Relaxed point defects in BiScO4 (P2/c)

Each is one defect in a periodic cell, named by the atoms that it adds and removes. Nearby atoms may have rearranged, and its site needn't be the most stable one. Unless it was free, the lattice is the bulk crystal's, which may come from another functional.

One O vacancy (Bi16O63Sc16), loosely relaxed in r2SCAN:
95
Lattice="9.8059 -5.804 -0.0146 -9.8059 -5.804 0.0146 0.2278 -5.804 -10.6455" pbc="T T T"
O -1.23 -15.052 -10.277
O -0.953 -12.176 -10.271
O 4.023 -12.155 -10.32
O -5.835 -12.193 -10.218
O -1.11 -9.269 -10.22
O 3.798 -9.289 -10.249
O -0.844 -6.319 -10.188
O -6.173 -9.315 -10.097
Sc 2.761 -13.34 -9.386
Bi 0.293 -16.21 -9.283
Sc -2.253 -13.563 -9.337
Bi -4.719 -10.568 -9.294
Bi 0.184 -10.595 -9.32
Bi 5.132 -10.546 -9.333
Sc -2.192 -7.674 -9.309
Sc 2.617 -7.741 -9.313
O 1.256 -12.307 -8.409
O -3.599 -12.198 -8.377
O 6.176 -12.218 -8.415
O -3.414 -9.251 -8.408
O 1.529 -9.35 -8.401
O 6.412 -9.267 -8.375
O 1.374 -6.465 -8.317
O 3.875 -11.062 -7.663
O -1.084 -13.999 -7.609
O -5.881 -11 -7.56
O -0.982 -11.03 -7.596
O -6.163 -8.154 -7.586
O -1.163 -8.165 -7.578
O 3.756 -8.167 -7.584
O -1.019 -5.286 -7.544
Sc -2.315 -9.665 -6.682
Sc 7.534 -9.726 -6.67
Bi 5.053 -6.856 -6.669
Bi -4.795 -6.835 -6.672
Bi 0.149 -6.836 -6.68
Bi 0.123 -12.637 -6.638
Sc 2.591 -9.67 -6.648
Sc -7.091 -9.713 -6.479
O 1.471 -13.969 -5.804
O 6.132 -11.015 -5.753
O -3.473 -8.121 -5.759
O 6.391 -8.126 -5.757
O -3.651 -11.006 -5.743
O 1.242 -11.018 -5.727
O 1.457 -8.135 -5.724
O 1.26 -5.185 -5.727
O -1.05 -12.212 -4.934
O -6.087 -9.268 -4.865
O -1.253 -9.301 -4.92
O 3.688 -9.286 -4.909
O -5.957 -6.402 -4.94
O -0.993 -6.439 -4.9
O 3.87 -6.383 -4.946
O -1.215 -3.506 -4.902
Bi -4.766 -10.604 -3.99
Bi 0.068 -10.578 -3.988
Bi 4.996 -10.594 -4.005
Sc 2.542 -7.752 -3.989
Sc 7.469 -7.779 -4.005
Sc -7.306 -7.716 -3.977
Sc -2.376 -7.738 -4.007
Bi 0.095 -4.811 -3.988
O 1.141 -12.242 -3.111
O -3.516 -9.265 -3.087
O 1.391 -9.283 -3.068
O 6.303 -9.292 -3.078
O -3.719 -6.404 -3.058
O 6.139 -6.42 -3.099
O 1.415 -3.504 -3.102
O 1.227 -6.409 -3.029
O -1.11 -11.001 -2.282
O -1.283 -8.107 -2.272
O -6.008 -5.194 -2.27
O 3.862 -5.193 -2.286
O -6.227 -8.101 -2.245
O 3.615 -8.106 -2.217
O -1.063 -5.191 -2.244
O -1.286 -2.305 -2.217
Bi 4.984 -6.819 -1.373
Sc 2.459 -9.679 -1.32
Sc -2.415 -9.648 -1.326
Bi -4.912 -6.81 -1.321
Bi 0.023 -6.84 -1.322
Sc -2.415 -3.862 -1.313
Sc 2.48 -3.865 -1.341
Bi 0.027 -0.996 -1.298
O 1.175 -11.037 -0.506
O -3.611 -8.103 -0.422
O 6.244 -8.118 -0.402
O -3.81 -5.16 -0.403
O 1.174 -5.248 -0.367
O 6.071 -5.207 -0.411
O 1.332 -2.352 -0.419
O 1.304 -8.144 -0.326

One O vacancy (Bi16O63Sc16, charge -2), loosely relaxed in r2SCAN:
95
Lattice="9.8059 -5.804 -0.0146 -9.8059 -5.804 0.0146 0.2278 -5.804 -10.6455" pbc="T T T"
O -0.9 -12.199 -10.275
O -1.107 -9.304 -10.254
O -0.935 -6.407 -10.255
O -1.108 -15.083 -10.237
O -5.822 -12.204 -10.25
O 4.023 -12.213 -10.246
O -6.04 -9.291 -10.201
O 3.791 -9.269 -10.217
Sc 2.622 -13.501 -9.373
Bi 0.209 -16.383 -9.302
Sc -2.241 -13.535 -9.324
Bi -4.706 -10.599 -9.338
Bi 0.201 -10.579 -9.304
Bi 5.122 -10.561 -9.339
Sc -2.253 -7.762 -9.341
Sc 2.615 -7.71 -9.301
O 1.39 -6.299 -8.49
O 1.515 -15.021 -8.399
O -3.61 -12.206 -8.374
O 1.321 -12.197 -8.359
O 6.253 -12.187 -8.408
O -3.438 -9.297 -8.417
O 6.408 -9.256 -8.418
O 1.47 -9.258 -8.35
O -1.187 -13.883 -7.585
O -5.872 -10.976 -7.577
O -0.974 -11.022 -7.585
O 3.962 -11.004 -7.604
O -1.286 -8.218 -7.627
O -6.048 -8.057 -7.592
O 3.701 -8.115 -7.567
O -0.903 -5.074 -7.564
Sc -7.088 -9.514 -6.76
Sc -2.35 -9.7 -6.674
Sc 7.524 -9.656 -6.658
Bi 5.003 -6.817 -6.655
Bi 0.139 -12.647 -6.642
Sc 2.609 -9.682 -6.612
Bi 0.085 -7 -6.619
Bi -4.704 -6.782 -6.649
O 6.309 -8.098 -5.759
O 1.287 -11.08 -5.705
O -3.696 -11.01 -5.699
O 6.167 -10.984 -5.744
O -8.386 -8.208 -5.716
O -3.509 -8.175 -5.73
O 1.558 -8.314 -5.594
O -1.206 -9.292 -4.956
O 3.762 -6.363 -4.957
O -1.042 -12.19 -4.937
O -6.227 -9.348 -4.892
O 3.74 -9.337 -4.885
O 8.475 -9.214 -4.943
O -5.889 -6.452 -4.909
O -1.187 -6.415 -4.875
Bi 0.187 -4.739 -4.137
Bi -4.86 -10.594 -3.963
Bi 0.087 -10.581 -4.004
Bi 5.03 -10.617 -3.977
Sc 2.558 -7.819 -3.952
Sc 7.432 -7.755 -4.029
Sc -2.334 -7.73 -4.005
Sc -7.296 -7.76 -3.931
O 1.18 -12.203 -3.067
O -3.523 -9.317 -3.075
O 6.312 -9.292 -3.067
O 6.044 -6.435 -3.102
O 1.398 -9.341 -3.029
O 1.286 -6.483 -3.019
O -3.658 -6.397 -3.02
O 1.418 -3.354 -2.951
O -1.112 -11.007 -2.293
O -0.945 -5.113 -2.299
O 3.67 -8.188 -2.217
O -6.139 -8.14 -2.234
O -1.294 -8.114 -2.239
O -5.981 -5.234 -2.244
O 3.803 -5.215 -2.237
O -1.32 -2.277 -2.235
Bi 0.054 -6.789 -1.385
Sc -2.365 -3.903 -1.374
Sc -2.403 -9.661 -1.336
Sc 2.482 -9.693 -1.315
Bi -4.858 -6.841 -1.32
Bi 4.946 -6.845 -1.337
Sc 2.449 -3.848 -1.328
Bi 0.017 -1.015 -1.33
O 1.097 -10.971 -0.455
O -3.56 -8.14 -0.398
O 1.337 -8.118 -0.425
O -3.739 -5.221 -0.403
O 6.059 -5.207 -0.425
O -3.57 -2.362 -0.423
O 1.326 -2.3 -0.382
O 1.198 -5.227 -0.33

One O vacancy (Bi16O63Sc16, charge -1, atomic moments summing to 0.9 μB), loosely relaxed in r2SCAN:
95
Lattice="9.8059 -5.804 -0.0146 -9.8059 -5.804 0.0146 0.2278 -5.804 -10.6455" pbc="T T T"
O -0.902 -12.205 -10.282
O -1.117 -9.315 -10.269
O -1.113 -15.098 -10.218
O -5.818 -12.215 -10.247
O 4.023 -12.213 -10.239
O -6.044 -9.296 -10.208
O 3.788 -9.274 -10.205
O -0.915 -6.422 -10.212
Sc 2.621 -13.507 -9.38
Sc -2.284 -7.78 -9.371
Bi 0.201 -16.386 -9.27
Sc -2.238 -13.531 -9.31
Bi -4.711 -10.605 -9.339
Bi 0.192 -10.585 -9.308
Bi 5.132 -10.564 -9.338
Sc 2.635 -7.724 -9.296
O 1.521 -15.041 -8.391
O -3.609 -12.204 -8.363
O 1.325 -12.196 -8.359
O 6.262 -12.19 -8.401
O -3.443 -9.301 -8.414
O 1.465 -9.26 -8.352
O 6.425 -9.269 -8.411
O 1.361 -6.344 -8.369
O -1.269 -8.254 -7.659
O -1.17 -13.906 -7.577
O -5.886 -10.981 -7.583
O -0.985 -11.038 -7.592
O 3.972 -10.992 -7.594
O -6.051 -8.054 -7.59
O 3.716 -8.129 -7.573
O -0.873 -5.113 -7.493
Sc -2.366 -9.729 -6.672
Sc -7.081 -9.51 -6.742
Bi 0.049 -7.021 -6.669
Bi 4.994 -6.815 -6.651
Bi 0.144 -12.643 -6.644
Sc 2.611 -9.685 -6.635
Sc 7.516 -9.643 -6.634
Bi -4.704 -6.781 -6.649
O 6.303 -8.099 -5.755
O -3.702 -11.01 -5.695
O 1.272 -11.044 -5.707
O 6.181 -10.997 -5.717
O -8.38 -8.19 -5.706
O -3.489 -8.166 -5.742
O 1.544 -8.19 -5.671
O -1.218 -9.298 -4.961
O 3.762 -6.352 -4.952
O -1.04 -12.194 -4.93
O -6.223 -9.333 -4.878
O 3.706 -9.319 -4.899
O 8.468 -9.222 -4.921
O -1.106 -6.466 -4.941
O -5.899 -6.436 -4.916
Bi 0.246 -4.708 -4.16
Bi -4.861 -10.583 -3.959
Bi 0.069 -10.584 -3.993
Bi 5.005 -10.604 -3.978
Sc -2.345 -7.74 -4.005
Sc 7.424 -7.748 -4.022
Sc 2.547 -7.788 -3.947
Sc -7.288 -7.741 -3.919
O -3.51 -9.309 -3.079
O 1.391 -9.324 -3.056
O 6.291 -9.284 -3.071
O 6.041 -6.424 -3.095
O 1.185 -12.184 -3.045
O 1.298 -6.46 -3.01
O -3.663 -6.393 -3.035
O 1.412 -3.331 -2.935
O -0.953 -5.131 -2.355
O -1.102 -11.005 -2.262
O 3.652 -8.179 -2.226
O -6.134 -8.136 -2.227
O -1.296 -8.112 -2.249
O -5.99 -5.231 -2.245
O 3.809 -5.205 -2.23
O -1.323 -2.276 -2.23
Bi 0.055 -6.787 -1.389
Sc -2.365 -3.918 -1.393
Sc -2.405 -9.652 -1.328
Sc 2.465 -9.69 -1.319
Bi -4.848 -6.837 -1.323
Bi 4.937 -6.844 -1.334
Sc 2.456 -3.846 -1.317
Bi 0.017 -1.022 -1.314
O 1.12 -11.001 -0.39
O -3.558 -8.139 -0.389
O 1.329 -8.123 -0.429
O -3.739 -5.221 -0.405
O 6.067 -5.214 -0.422
O -3.579 -2.372 -0.44
O 1.326 -2.302 -0.364
O 1.187 -5.22 -0.337

One O vacancy (Bi16O63Sc16, charge +1, atomic moments summing to 0.9 μB), loosely relaxed in r2SCAN:
95
Lattice="9.8059 -5.804 -0.0146 -9.8059 -5.804 0.0146 0.2278 -5.804 -10.6455" pbc="T T T"
O -5.815 -12.223 -10.256
O -0.903 -12.219 -10.261
O -1.131 -9.313 -10.26
O -1.116 -15.108 -10.212
O 4.013 -12.201 -10.247
O -6.035 -9.298 -10.221
O 3.785 -9.282 -10.207
O -0.887 -6.434 -10.172
Sc 2.637 -13.511 -9.379
Sc -2.309 -7.779 -9.382
Bi 0.205 -16.38 -9.281
Sc -2.249 -13.528 -9.306
Bi -4.713 -10.611 -9.337
Bi 0.188 -10.586 -9.312
Bi 5.134 -10.568 -9.34
Sc 2.658 -7.735 -9.308
O 1.528 -15.069 -8.395
O -3.604 -12.204 -8.354
O 1.334 -12.196 -8.369
O 6.276 -12.181 -8.392
O -3.435 -9.301 -8.406
O 1.456 -9.25 -8.358
O 6.435 -9.282 -8.411
O 1.355 -6.375 -8.272
O -1.239 -8.254 -7.664
O -1.153 -13.94 -7.579
O -5.89 -10.994 -7.591
O -0.984 -11.045 -7.595
O 3.981 -10.985 -7.594
O -6.04 -8.051 -7.596
O 3.725 -8.138 -7.578
O -0.826 -5.162 -7.442
Bi 0.153 -12.647 -6.653
Sc -2.366 -9.757 -6.665
Sc 2.614 -9.696 -6.662
Sc -7.056 -9.508 -6.742
Bi 0.044 -7.032 -6.749
Bi -4.698 -6.778 -6.65
Bi 5 -6.822 -6.651
Sc 7.499 -9.64 -6.65
O -3.436 -8.136 -5.758
O 1.499 -8.065 -5.752
O 6.324 -8.106 -5.751
O -3.696 -11.017 -5.691
O 1.271 -11.031 -5.709
O 6.207 -11.008 -5.7
O -8.382 -8.21 -5.712
O -1.205 -9.284 -4.966
O -0.926 -6.458 -4.997
O 3.765 -6.341 -4.957
O -1.037 -12.201 -4.936
O -6.193 -9.306 -4.888
O 3.678 -9.289 -4.92
O 8.492 -9.243 -4.914
O -5.909 -6.41 -4.938
Bi -4.853 -10.571 -3.965
Bi 0.069 -10.595 -3.99
Bi 4.99 -10.584 -3.995
Sc 2.537 -7.764 -3.961
Sc -7.271 -7.712 -3.957
Sc -2.345 -7.746 -4.011
Sc 7.411 -7.716 -4.005
Bi 0.113 -4.696 -3.983
O -3.49 -9.289 -3.098
O 1.387 -9.3 -3.081
O 6.281 -9.273 -3.086
O -3.68 -6.401 -3.067
O 6.049 -6.406 -3.089
O 1.194 -12.189 -3.038
O 1.245 -6.409 -3.034
O 1.406 -3.37 -2.98
O -1.284 -8.12 -2.262
O -5.989 -5.224 -2.264
O -1.058 -5.19 -2.296
O -1.095 -11.012 -2.249
O -6.159 -8.135 -2.243
O 3.617 -8.148 -2.24
O 3.805 -5.193 -2.247
O -1.304 -2.303 -2.24
Sc -2.423 -3.889 -1.36
Sc -2.415 -9.657 -1.33
Sc 2.469 -9.701 -1.332
Bi -4.852 -6.841 -1.34
Bi 0.038 -6.821 -1.346
Bi 4.917 -6.83 -1.346
Sc 2.48 -3.855 -1.303
Bi 0.02 -1.029 -1.311
O 6.212 -8.157 -0.458
O 1.144 -11.028 -0.354
O -3.558 -8.139 -0.399
O 1.333 -8.141 -0.43
O -3.749 -5.226 -0.405
O 1.16 -5.216 -0.371
O 6.064 -5.221 -0.421
O 1.33 -2.317 -0.377

One O vacancy (Bi40O159Sc40, charge +2), loosely relaxed in r2SCAN:
239
Lattice="-14.8227 0 5.3446 -9.692 -11.6081 -5.3082 9.692 -11.6081 5.3082" pbc="T T T"
Bi -9.69 -10.558 -3.957
O -8.372 -9.259 -3.068
O -8.462 -15.015 -3.01
O -13.479 -12.181 -3.023
O -8.538 -12.153 -2.943
O -5.987 -16.797 -2.257
O -11.163 -13.999 -2.308
O -5.968 -10.977 -2.281
O -6.138 -8.041 -2.286
O -6.173 -13.915 -2.24
O -15.777 -10.998 -2.241
O -10.728 -10.957 -2.111
Bi -9.849 -12.798 -1.425
Sc -7.142 -9.501 -1.433
Bi -4.874 -18.428 -1.314
Sc -12.285 -15.523 -1.312
Sc -7.294 -15.466 -1.319
Sc -2.43 -15.454 -1.323
Bi -14.676 -12.624 -1.313
Bi -4.88 -12.605 -1.323
Sc -12.245 -9.669 -1.314
Sc -2.42 -9.658 -1.327
Bi -9.769 -6.85 -1.317
Bi -4.811 -6.757 -1.334
O -3.563 -19.728 -0.398
O -8.676 -16.755 -0.392
O -3.766 -16.799 -0.389
O -18.272 -13.923 -0.385
O -13.328 -13.899 -0.414
O -3.576 -13.908 -0.402
O -8.411 -13.805 -0.402
O -18.449 -11.006 -0.385
O -13.531 -11.025 -0.354
O -3.777 -10.99 -0.386
O -8.485 -8.224 -0.415
O -13.349 -8.123 -0.389
O -3.569 -8.108 -0.41
O -8.642 -5.249 -0.371
O -3.743 -5.172 -0.365
O -3.589 -2.315 -0.448
O -1.342 -20.91 0.435
O -10.96 -17.969 0.409
O -6.054 -17.986 0.402
O -1.142 -18.018 0.403
O -16.041 -15.08 0.433
O -6.255 -15.059 0.438
O -1.347 -15.092 0.421
O -11.103 -15.023 0.37
O -20.735 -12.198 0.422
O -15.847 -12.201 0.412
O -1.154 -12.199 0.398
O -10.778 -12.14 0.378
O -6.127 -12.137 0.365
O -16.035 -9.281 0.433
O -11.135 -9.273 0.437
O -6.278 -9.309 0.416
O -1.353 -9.279 0.424
O -10.94 -6.422 0.409
O -6.035 -6.416 0.378
O -1.156 -6.38 0.417
O -6.259 -3.496 0.421
O -1.355 -3.467 0.403
O -1.095 -0.61 0.48
Bi -4.929 -22.19 1.329
Sc -7.378 -19.34 1.342
Sc -2.482 -19.346 1.34
Bi -9.835 -16.352 1.342
Bi -4.933 -16.378 1.34
Bi -0.04 -16.395 1.337
Sc -12.289 -13.541 1.34
Sc -2.478 -13.541 1.34
Sc 2.397 -13.546 1.332
Bi -19.612 -10.574 1.333
Bi -4.942 -10.579 1.347
Bi -0.048 -10.579 1.349
Sc -17.173 -7.736 1.348
Sc -7.379 -7.725 1.32
Sc -2.483 -7.733 1.347
Sc 2.412 -7.713 1.35
Bi -9.833 -4.794 1.344
Bi -0.04 -4.743 1.343
Sc -7.389 -1.942 1.337
Sc -2.551 -1.94 1.269
Bi -14.752 -16.386 1.361
Sc -22.064 -13.533 1.361
Sc -17.187 -13.538 1.356
Sc -7.361 -13.525 1.392
Bi -14.731 -10.585 1.351
Sc -12.314 -7.699 1.368
Bi -4.958 -4.787 1.35
Bi -9.992 -10.515 1.571
O -13.393 -15.091 2.231
O 1.282 -15.103 2.24
O 1.27 -9.271 2.248
O -3.654 -3.478 2.25
O -8.516 -20.885 2.258
O -3.601 -20.912 2.254
O -13.626 -17.994 2.293
O -8.712 -17.983 2.261
O -3.816 -18.01 2.27
O 1.092 -18.014 2.269
O -18.322 -15.088 2.269
O -8.524 -15.052 2.267
O -3.621 -15.089 2.258
O -18.519 -12.193 2.296
O -13.63 -12.216 2.277
O -3.846 -12.218 2.257
O 1.07 -12.203 2.27
O -8.765 -12.146 2.284
O -18.319 -9.273 2.269
O -13.409 -9.29 2.262
O -8.506 -9.303 2.251
O -3.631 -9.281 2.259
O -18.497 -6.369 2.271
O -13.631 -6.39 2.31
O -8.731 -6.427 2.271
O -3.834 -6.397 2.286
O 1.086 -6.359 2.277
O -13.422 -3.479 2.277
O -8.524 -3.493 2.26
O 3.731 -16.786 3.04
O -1.39 -19.754 3.078
O -11.202 -19.713 3.093
O -6.287 -19.72 3.081
O -15.912 -16.797 3.092
O -10.999 -16.793 3.062
O -6.09 -16.798 3.071
O -1.195 -16.825 3.072
O -16.106 -13.919 3.1
O -11.194 -13.929 3.072
O -6.302 -13.901 3.109
O -1.402 -13.925 3.084
O 3.486 -13.922 3.067
O -15.902 -10.993 3.081
O -6.109 -11.014 3.07
O -1.218 -11.007 3.071
O 3.692 -10.985 3.053
O -11.169 -8.179 3.069
O -16.109 -8.104 3.108
O -6.319 -8.138 3.067
O -1.401 -8.104 3.087
O 3.498 -8.105 3.079
O -15.91 -5.184 3.074
O -11.016 -5.225 3.068
O -6.133 -5.223 3.068
O -1.216 -5.195 3.058
O -11.203 -2.322 3.101
O -6.298 -2.316 3.082
O -11.122 -11.057 3.176
Sc -12.326 -21.272 4.008
Sc -7.426 -21.267 3.994
Bi -14.803 -18.428 4.012
Bi -9.872 -18.421 3.988
Bi -4.976 -18.427 3.999
Sc -12.354 -15.476 4.004
Sc -7.422 -15.475 4.007
Sc -2.532 -15.473 3.998
Sc 2.36 -15.478 3.984
Bi -14.8 -12.618 4.017
Bi -4.975 -12.616 4.021
Bi -0.091 -12.627 4.001
Bi 4.794 -12.613 3.961
Sc -7.418 -9.678 4.034
Sc -2.536 -9.652 4.006
Sc 2.352 -9.652 3.99
Sc 7.262 -9.664 3.988
Bi -14.82 -6.79 4.033
Bi -9.895 -6.835 4.009
Bi -5.015 -6.838 4.005
Bi -0.089 -6.8 3.998
Sc -17.239 -3.852 4.003
Sc -12.342 -3.865 4.016
Sc -7.447 -3.859 4.007
Bi -9.882 -1.02 3.995
Bi -9.907 -12.674 4.061
Sc -12.415 -9.622 4.065
O -13.487 -19.73 4.918
O -8.566 -19.718 4.914
O -8.767 -16.798 4.925
O -3.857 -16.82 4.945
O -13.48 -13.92 4.914
O -8.559 -13.931 4.94
O -3.672 -13.925 4.925
O 1.22 -13.936 4.905
O -8.818 -10.998 4.916
O -3.87 -10.995 4.943
O 1.025 -10.999 4.924
O 5.94 -11.023 4.921
O -13.493 -8.076 4.943
O -8.577 -8.131 4.92
O -3.684 -8.11 4.921
O 1.227 -8.093 4.909
O -8.783 -5.205 4.934
O -3.903 -5.207 4.939
O -13.474 -2.31 4.948
O -13.652 -22.618 4.984
O -13.679 -16.817 4.957
O -13.698 -10.998 4.967
O -13.695 -5.177 4.965
O -11.048 -17.979 5.709
O -6.146 -18.002 5.725
O -11.255 -15.066 5.731
O -1.454 -15.101 5.745
O -6.159 -12.185 5.738
O -1.255 -12.203 5.731
O 3.654 -12.214 5.718
O -1.453 -9.271 5.745
O 3.45 -9.281 5.729
O -11.065 -6.398 5.732
O -6.173 -6.404 5.735
O -11.251 -20.879 5.752
O -6.351 -15.078 5.752
O -11.069 -12.215 5.767
O -11.277 -9.269 5.768
O -6.356 -9.289 5.761
O -11.279 -3.489 5.775
Sc -12.396 -19.296 6.608
Bi -9.937 -16.358 6.644
Bi -5.04 -16.375 6.659
Sc -7.479 -13.528 6.686
Sc -2.59 -13.543 6.669
Bi -9.96 -10.567 6.669
Bi -5.036 -10.58 6.683
Bi -0.14 -10.573 6.653
Sc -7.507 -7.738 6.673
Sc -2.592 -7.724 6.659
Bi -9.942 -4.779 6.666
O -8.63 -15.073 7.575
O -8.842 -12.19 7.592
O -3.924 -12.199 7.616
O 0.977 -12.203 7.579
O -8.638 -9.287 7.587
O -3.727 -9.275 7.583
O -8.841 -6.4 7.607
O -6.411 -13.901 8.427
O -6.203 -10.998 8.422
O -1.302 -11 8.383
O -6.424 -8.117 8.415
Bi -5.093 -12.618 9.35
